Relaxed structures: Immm K2PtS2(011) on Cmcm SnSe(010)

5 cells of K2PtS2(011) on 6 of SnSe(010), with [1-11] along [101]; the film is strained by +4.9% and −2.4% in the plane and −0.7% along its normal. The learned potential PET-MAD placed the film on the substrate, for up to three pairs of terminations. DFT then relaxed up to 6 Å on each side of the interface, with the rest of the substrate held and the rest of the film rigid, and the same atoms of each slab alone.

The interface (40 K, 20 Pt, 40 S, 48 Se and 48 Sn atoms), relaxed in r2SCAN+rVV10:
196
Lattice="4.2284 4.2553 0 -12.6852 12.7658 0 0 0 57.6" pbc="T T F"
Sn -3.308 4.089 7.025
Sn 0.921 4.089 7.025
Sn -7.536 8.344 7.025
Sn -3.308 8.344 7.025
Sn -11.764 12.599 7.025
Sn -7.536 12.599 7.025
Se -1.036 2.057 7.271
Se -5.265 6.312 7.271
Se -1.036 6.312 7.271
Se -9.493 10.567 7.271
Se -5.265 10.567 7.271
Se -9.493 14.823 7.271
Se -3.156 4.179 9.725
Se 1.073 4.179 9.725
Se -7.384 8.434 9.725
Se -3.156 8.434 9.725
Se -11.612 12.689 9.725
Se -7.384 12.69 9.725
Sn -1.209 1.94 9.973
Sn -5.438 6.195 9.973
Sn -1.209 6.195 9.973
Sn -9.666 10.45 9.973
Sn -5.438 10.45 9.973
Sn -9.666 14.705 9.973
Sn 1.057 2.128 12.961
Sn -3.171 6.383 12.961
Sn 1.057 6.383 12.961
Sn -7.4 10.638 12.961
Sn -3.171 10.638 12.961
Sn -7.4 14.893 12.961
Se -1.057 4.255 13.208
Se 3.171 4.255 13.208
Se -5.285 8.511 13.208
Se -1.057 8.511 13.208
Se -9.514 12.766 13.208
Se -5.285 12.766 13.208
Se 1.057 2.128 15.667
Se -3.171 6.383 15.667
Se 1.057 6.383 15.667
Se -7.4 10.638 15.667
Se -3.171 10.638 15.667
Se -7.4 14.893 15.667
Sn -1.057 4.255 15.914
Sn 3.171 4.255 15.914
Sn -5.285 8.511 15.914
Sn -1.057 8.511 15.914
Sn -9.514 12.766 15.914
Sn -5.285 12.766 15.914
Sn -3.171 4.255 18.83
Sn 1.057 4.255 18.83
Sn -7.4 8.511 18.83
Sn -3.171 8.511 18.83
Sn -11.628 12.766 18.83
Sn -7.4 12.766 18.83
Se -1.057 2.128 19.076
Se -5.285 6.383 19.076
Se -1.057 6.383 19.076
Se -9.514 10.638 19.076
Se -5.285 10.638 19.076
Se -9.514 14.893 19.076
Se -3.171 4.255 21.536
Se 1.057 4.255 21.536
Se -7.4 8.511 21.536
Se -3.171 8.511 21.536
Se -11.628 12.766 21.536
Se -7.4 12.766 21.536
Sn -1.057 2.128 21.782
Sn -5.285 6.383 21.782
Sn -1.057 6.383 21.782
Sn -9.514 10.638 21.782
Sn -5.285 10.638 21.782
Sn -9.514 14.893 21.782
Sn 1.023 1.802 24.732
Sn -3.162 10.242 24.675
Sn -7.389 10.345 24.675
Sn -7.212 14.651 24.691
Sn -3.009 6.1 24.786
Se 3.128 4.141 24.939
Sn 1.031 6.099 24.919
Se -5.356 8.386 24.883
Se -9.619 12.629 25.014
Se -5.223 12.729 24.992
Se -1.024 4.189 25.092
Se -1.091 8.36 25.066
Se -3.232 10.476 27.37
Se -7.338 10.656 27.405
Se -7.477 14.68 27.43
Se 1.036 1.999 27.467
Se -3.295 6.285 27.502
Sn -5.45 8.143 27.524
Sn 3.178 3.836 27.566
Se 1.11 6.34 27.686
Sn -9.335 12.67 27.727
Sn -0.863 8.502 27.815
Sn -5.28 12.44 27.761
Sn -1.001 3.866 27.922
K -0.952 6.368 30.586
K -7.636 9.809 30.58
K -11.133 11.513 30.574
K 2.355 4.738 30.703
K -4.171 8.116 30.657
S -0.389 3.287 30.974
S -3.752 4.979 30.997
S -2.833 11.015 31.041
S -6.256 12.687 30.974
S -9.672 14.375 30.962
Pt 0.955 1.697 32.194
Pt -2.441 3.396 32.22
Pt -1.565 9.372 32.247
Pt -4.935 11.094 32.215
Pt -8.339 12.779 32.186
S -1.111 1.788 33.446
S -0.277 7.717 33.44
S -7.033 11.164 33.408
S -10.416 12.857 33.407
S -3.648 9.477 33.455
K -5.633 13.961 33.934
K -9.018 15.646 33.948
K 0.268 4.578 33.972
K -3.118 6.288 33.969
K -6.482 8.023 33.962
K 0.677 1.147 36.053
K -2.706 2.849 36.053
K -1.86 8.806 36.053
K -5.243 10.509 36.053
K -8.626 12.211 36.053
S 2.079 3.957 36.588
S -1.304 5.659 36.588
S -4.687 7.361 36.588
S -8.069 9.063 36.588
S -7.224 15.021 36.588
Pt -0.013 4.011 37.783
Pt -3.396 5.713 37.783
Pt -6.779 7.415 37.783
Pt -5.933 13.372 37.783
Pt -9.316 15.075 37.783
S 1.276 2.358 38.976
S -2.107 4.06 38.976
S -5.489 5.762 38.976
S -4.644 11.719 38.976
S -8.026 13.421 38.976
K 2.678 5.167 39.514
K -0.705 6.869 39.514
K -4.087 8.571 39.514
K -7.47 10.273 39.514
K -10.853 11.975 39.514
K -0.33 3.376 41.639
K -3.712 5.078 41.639
K -2.867 11.036 41.639
K -6.249 12.738 41.639
K -9.632 14.44 41.639
S 0.226 0.229 42.173
S 1.072 6.186 42.173
S -2.311 7.888 42.173
S -5.693 9.59 42.173
S -9.076 11.292 42.173
Pt 2.363 4.538 43.368
Pt -1.02 6.24 43.368
Pt -4.403 7.942 43.368
Pt -7.785 9.644 43.368
Pt -11.168 11.346 43.368
S 0.27 4.587 44.562
S -3.113 6.289 44.562
S -6.496 7.991 44.562
S -5.65 13.949 44.562
S -9.033 15.651 44.562
K 0.826 1.438 45.1
K -2.557 3.14 45.1
K -1.711 9.098 45.1
K -5.094 10.8 45.1
K -8.477 12.502 45.1
K 2.074 3.958 47.174
K -1.309 5.66 47.174
K -4.692 7.362 47.174
K -8.074 9.064 47.174
K -7.229 15.022 47.174
S -0.76 2.516 47.725
S -4.142 4.218 47.725
S -3.297 10.176 47.725
S -6.679 11.878 47.725
S -10.062 13.58 47.725
Pt 0.536 0.881 48.924
Pt 1.382 6.838 48.924
Pt -2.001 8.54 48.924
Pt -5.383 10.242 48.924
Pt -8.766 11.944 48.924
S 2.7 5.24 50.145
S -0.683 6.942 50.145
S -4.066 8.645 50.145
S -7.449 10.347 50.145
S -10.831 12.049 50.145
K -0.097 3.863 50.542
K -3.479 5.565 50.542
K -6.862 7.267 50.542
K -6.016 13.225 50.542
K -9.399 14.927 50.542

The strained slab of Immm K2PtS2(011) alone (40 K, 20 Pt and 40 S atoms), relaxed in r2SCAN+rVV10:
100
Lattice="4.2284 4.2553 0 -12.6852 12.7658 0 0 0 33.6" pbc="T T F"
K 2.461 4.705 6.857
K -0.922 6.406 6.859
K -4.304 8.109 6.859
K -7.687 9.811 6.858
K -11.07 11.513 6.859
S -0.345 3.326 7.217
S -3.728 5.028 7.216
S -2.882 10.986 7.217
S -6.265 12.688 7.217
S -9.647 14.39 7.216
Pt 0.967 1.719 8.443
Pt -2.417 3.421 8.443
Pt -1.57 9.378 8.444
Pt -4.953 11.081 8.444
Pt -8.336 12.783 8.444
S -1.118 1.786 9.651
S -0.273 7.743 9.652
S -3.655 9.446 9.652
S -7.038 11.148 9.651
S -10.421 12.85 9.652
K 0.276 4.59 10.195
K -3.108 6.293 10.194
K -6.489 7.996 10.196
K -5.645 13.952 10.195
K -9.026 15.655 10.195
K 0.682 1.156 12.281
K -2.7 2.858 12.281
K -1.855 8.816 12.281
K -5.237 10.518 12.281
K -8.62 12.22 12.281
S 2.084 3.966 12.816
S -1.299 5.668 12.816
S -4.681 7.37 12.816
S -8.064 9.072 12.816
S -7.218 15.03 12.816
Pt -0.008 4.02 14.011
Pt -3.39 5.722 14.011
Pt -6.773 7.424 14.011
Pt -5.927 13.382 14.011
Pt -9.31 15.084 14.011
S 1.282 2.367 15.204
S -2.101 4.069 15.204
S -5.484 5.771 15.204
S -4.638 11.729 15.204
S -8.021 13.431 15.204
K 2.684 5.176 15.742
K -0.699 6.878 15.742
K -4.082 8.58 15.742
K -7.464 10.282 15.742
K -10.847 11.984 15.742
K -0.324 3.385 17.867
K -3.707 5.088 17.867
K -2.861 11.045 17.867
K -6.244 12.747 17.867
K -9.627 14.449 17.867
S 0.232 0.238 18.402
S 1.078 6.195 18.402
S -2.305 7.897 18.402
S -5.688 9.6 18.402
S -9.07 11.302 18.402
Pt 2.368 4.547 19.597
Pt -1.014 6.249 19.597
Pt -4.397 7.951 19.597
Pt -7.78 9.653 19.597
Pt -11.162 11.356 19.597
S 0.275 4.596 20.79
S -3.107 6.298 20.79
S -6.49 8.001 20.79
S -5.645 13.958 20.79
S -9.027 15.66 20.79
K 0.831 1.448 21.328
K -2.551 3.15 21.328
K -1.706 9.107 21.328
K -5.088 10.809 21.328
K -8.471 12.511 21.328
K 2.079 3.967 23.402
K -1.303 5.669 23.402
K -4.686 7.372 23.402
K -8.069 9.074 23.402
K -7.223 15.031 23.402
S -0.754 2.525 23.953
S -4.137 4.227 23.953
S -3.291 10.185 23.953
S -6.674 11.887 23.953
S -10.056 13.589 23.953
Pt 0.542 0.89 25.152
Pt 1.388 6.847 25.152
Pt -1.995 8.549 25.152
Pt -5.378 10.252 25.152
Pt -8.76 11.954 25.152
S 2.705 5.25 26.373
S -0.677 6.952 26.373
S -4.06 8.654 26.373
S -7.443 10.356 26.373
S -10.826 12.058 26.373
K -0.091 3.872 26.77
K -3.474 5.574 26.77
K -6.856 7.277 26.77
K -6.011 13.234 26.77
K -9.393 14.936 26.77
